Relaxed point defects in Rh7B3 (P63mc)

Each is one defect in a periodic cell, named by the atoms that it adds and removes. Nearby atoms may have rearranged, and its site needn't be the most stable one. Unless it was free, the lattice is the bulk crystal's, which may come from another functional.

One interstitial B atom (B25Rh56), relaxed in r2SCAN with the lattice free:
81
Lattice="-3.7378 6.4747 4.8267 -11.2192 -6.4774 -0.0009 29.9145 0.0057 0.0019" pbc="T T T"
Rh -7.462 -5.905 0.039
Rh -0.02 -5.916 0.024
Rh 7.484 -5.909 0.03
Rh 14.931 -5.912 0.035
Rh -6.104 -3.527 0.026
Rh -1.395 -3.544 0.034
Rh 1.378 -3.539 0.035
Rh 6.103 -3.517 0.03
Rh 8.852 -3.524 0.03
Rh 13.564 -3.535 0.025
Rh 16.322 -3.513 0.036
Rh 21.072 -3.508 0.041
Rh -3.746 -4.899 0.707
Rh 3.731 -4.889 0.693
Rh 11.213 -4.893 0.711
Rh 6.102 -0.792 0.713
Rh 8.848 -0.796 0.711
Rh 13.565 -0.804 0.687
Rh 16.329 -0.8 0.694
Rh 21.063 -0.796 0.714
Rh 23.801 -0.793 0.709
Rh 18.696 -4.829 0.758
Rh -1.431 -0.829 0.752
Rh 1.425 -0.825 0.757
B -7.47 -2.451 1.237
B -0.006 -2.499 1.247
B 7.476 -2.448 1.224
B 14.937 -2.433 1.177
B 5.364 1.23 1.238
B 9.585 1.211 1.234
B 12.84 1.199 1.177
B 17.063 1.216 1.165
B 20.316 1.222 1.225
B 24.539 1.22 1.234
B 27.75 1.246 1.249
B 2.164 1.247 1.261
Rh -5.127 -2.963 2.443
Rh 9.845 -2.951 2.443
Rh 12.578 -2.968 2.442
Rh 5.121 -2.943 2.445
Rh 11.197 -0.577 2.442
Rh 18.71 -0.569 2.446
Rh 11.194 2.149 2.39
Rh 26.156 2.144 2.391
Rh 3.748 2.161 2.415
Rh 18.711 2.167 2.383
Rh -12.6 -2.957 2.452
Rh -2.394 -2.97 2.453
Rh 2.361 -2.96 2.452
Rh -9.84 -2.946 2.455
Rh -3.767 -0.593 2.453
Rh 3.75 -0.575 2.456
Rh 14.944 -1.692 3.135
Rh -7.479 -1.588 3.124
Rh -0.011 -1.601 3.121
Rh 7.475 -1.59 3.116
Rh -6.119 0.787 3.125
Rh -1.389 0.787 3.12
Rh 1.378 0.793 3.127
Rh 6.107 0.79 3.125
Rh 8.844 0.781 3.125
Rh 13.485 0.835 3.135
Rh 16.423 0.847 3.123
Rh 21.058 0.793 3.117
B -12.806 -1.237 3.626
B -9.596 -1.22 3.649
B -5.373 -1.237 3.648
B -2.131 -1.233 3.628
B 2.112 -1.225 3.632
B 5.367 -1.227 3.65
B 9.584 -1.232 3.643
B 12.794 -1.249 3.624
B -0.003 2.437 3.632
B 7.463 2.439 3.648
B 22.423 2.44 3.644
B 14.966 2.479 3.628
B 14.959 0.001 4.358
Rh 0.003 4.314 4.817
Rh 7.466 4.308 4.821
Rh 14.959 4.319 4.818
Rh 22.427 4.313 4.817
